Relaxed structures: TiAgZn3P4

In TiAgZn3P4, one P atom in 16 was replaced by C, S or Te. All runs used one cell of 36 atoms, in which the atoms and the lattice relaxed.

TiAgZn3P4 (P-43m), relaxed in r2SCAN:
{"group": "P-43m", "cell": {"a": 5.625}, "sites": [["Ag", "1b", 0.5, 0.5, 0.5], ["P", "4e", 0.2418, 0.2418, 0.7582], ["Ti", "1a", 0, 0, 0], ["Zn", "3c", 0, 0.5, 0.5]]}

TiAgZn3P4 (P-43m), relaxed in PBE:
{"group": "P-43m", "cell": {"a": 5.664}, "sites": [["Ag", "1b", 0.5, 0.5, 0.5], ["P", "4e", 0.2413, 0.2413, 0.7587], ["Ti", "1a", 0, 0, 0], ["Zn", "3c", 0, 0.5, 0.5]]}

C substituting for P in TiAgZn3P4 (P-43m), 1 in 16, relaxed in r2SCAN:
{"group": "R3m", "cell": {"a": 15.854, "c": 9.564}, "sites": [["Ag", "3a", 0, 0, 0.5132], ["Ag", "9b", 0.1697, 0.3394, 0.8286], ["C", "3a", 0, 0, 0.7511], ["P", "9b", 0.0001, 0.5, 0.7581], ["P", "9b", 0.0846, 0.1692, 0.414], ["P", "9b", 0.1543, 0.0772, 0.075], ["P", "18c", 0.0888, 0.4182, 0.4109], ["Ti", "3a", 0, 0, 0.9537], ["Ti", "9b", 0.0009, 0.5004, 0.0042], ["Zn", "9b", 0.0738, 0.1475, 0.6968], ["Zn", "9b", 0.1638, 0.0819, 0.3306], ["Zn", "18c", 0.0002, 0.2513, 0.9991]]}

C substituting for P in TiAgZn3P4 (P-43m), 1 in 16, relaxed in PBE:
{"group": "R3m", "cell": {"a": 15.958, "c": 9.634}, "sites": [["Ag", "3a", 0, 0, 0.5128], ["Ag", "9b", 0.1693, 0.3386, 0.8285], ["C", "3a", 0, 0, 0.7515], ["P", "9b", 0.0849, 0.1697, 0.4153], ["P", "9b", 0.1539, 0.077, 0.0752], ["P", "9b", 0.1667, 0.3334, 0.0916], ["P", "18c", 0.0889, 0.4179, 0.4101], ["Ti", "3a", 0, 0, 0.9541], ["Ti", "9b", 0.0013, 0.5007, 0.0038], ["Zn", "9b", 0.0736, 0.1472, 0.6981], ["Zn", "9b", 0.1637, 0.0818, 0.3307], ["Zn", "18c", 0.0001, 0.2509, 0.9985]]}

S substituting for P in TiAgZn3P4 (P-43m), 1 in 16, relaxed in r2SCAN:
{"group": "R3m", "cell": {"a": 15.876, "c": 9.787}, "sites": [["Ag", "3a", 0, 0, 0.9869], ["Ag", "9b", 0.1677, 0.3353, 0.3351], ["P", "9b", 0.0009, 0.5005, 0.2594], ["P", "9b", 0.0865, 0.173, 0.9148], ["P", "9b", 0.1582, 0.0791, 0.5829], ["P", "18c", 0.0859, 0.4141, 0.9163], ["S", "3a", 0, 0, 0.2547], ["Ti", "3a", 0, 0, 0.4929], ["Ti", "9b", 0.1675, 0.3349, 0.8337], ["Zn", "9b", 0.0869, 0.1737, 0.1611], ["Zn", "9b", 0.1678, 0.0839, 0.8339], ["Zn", "18c", 0.0838, 0.417, 0.1675]]}

S substituting for P in TiAgZn3P4 (P-43m), 1 in 16, relaxed in PBE:
{"group": "R3m", "cell": {"a": 15.984, "c": 9.861}, "sites": [["Ag", "3a", 0, 0, 0.9881], ["Ag", "9b", 0.1675, 0.335, 0.3353], ["P", "9b", 0.001, 0.5005, 0.2599], ["P", "9b", 0.0866, 0.1731, 0.9144], ["P", "9b", 0.1579, 0.079, 0.5831], ["P", "18c", 0.0859, 0.4138, 0.916], ["S", "3a", 0, 0, 0.2559], ["Ti", "3a", 0, 0, 0.493], ["Ti", "9b", 0.1674, 0.3349, 0.8336], ["Zn", "9b", 0.0869, 0.1739, 0.1606], ["Zn", "9b", 0.1679, 0.084, 0.834], ["Zn", "18c", 0.084, 0.4172, 0.1674]]}

Te substituting for P in TiAgZn3P4 (P-43m), 1 in 16, relaxed in r2SCAN:
{"group": "R3m", "cell": {"a": 16.048, "c": 9.729}, "sites": [["Ag", "3a", 0, 0, 0.4889], ["Ag", "9b", 0.0018, 0.5009, 0.5025], ["P", "9b", 0.0857, 0.1714, 0.4077], ["P", "9b", 0.1667, 0.3334, 0.0929], ["P", "9b", 0.1671, 0.0835, 0.0759], ["P", "18c", 0.085, 0.4131, 0.4128], ["Te", "3a", 0, 0, 0.7793], ["Ti", "3a", 0, 0, 0.0539], ["Ti", "9b", 0.167, 0.3341, 0.3344], ["Zn", "9b", 0.0904, 0.1809, 0.6532], ["Zn", "9b", 0.1688, 0.0844, 0.3324], ["Zn", "18c", 0.001, 0.2517, 0.0006]]}

Te substituting for P in TiAgZn3P4 (P-43m), 1 in 16, relaxed in PBE:
{"group": "R3m", "cell": {"a": 16.182, "c": 9.736}, "sites": [["Ag", "3a", 0, 0, 0.4939], ["Ag", "9b", 0.0016, 0.5008, 0.5016], ["P", "9b", 0.0852, 0.1705, 0.4059], ["P", "9b", 0.1671, 0.3342, 0.0934], ["P", "9b", 0.1673, 0.0837, 0.072], ["P", "18c", 0.0857, 0.4136, 0.4113], ["Te", "3a", 0, 0, 0.7875], ["Ti", "3a", 0, 0, 0.0675], ["Ti", "9b", 0.1667, 0.3335, 0.3356], ["Zn", "9b", 0.0894, 0.1788, 0.6541], ["Zn", "9b", 0.1681, 0.0841, 0.3307], ["Zn", "18c", 0.0012, 0.2523, 0.0006]]}
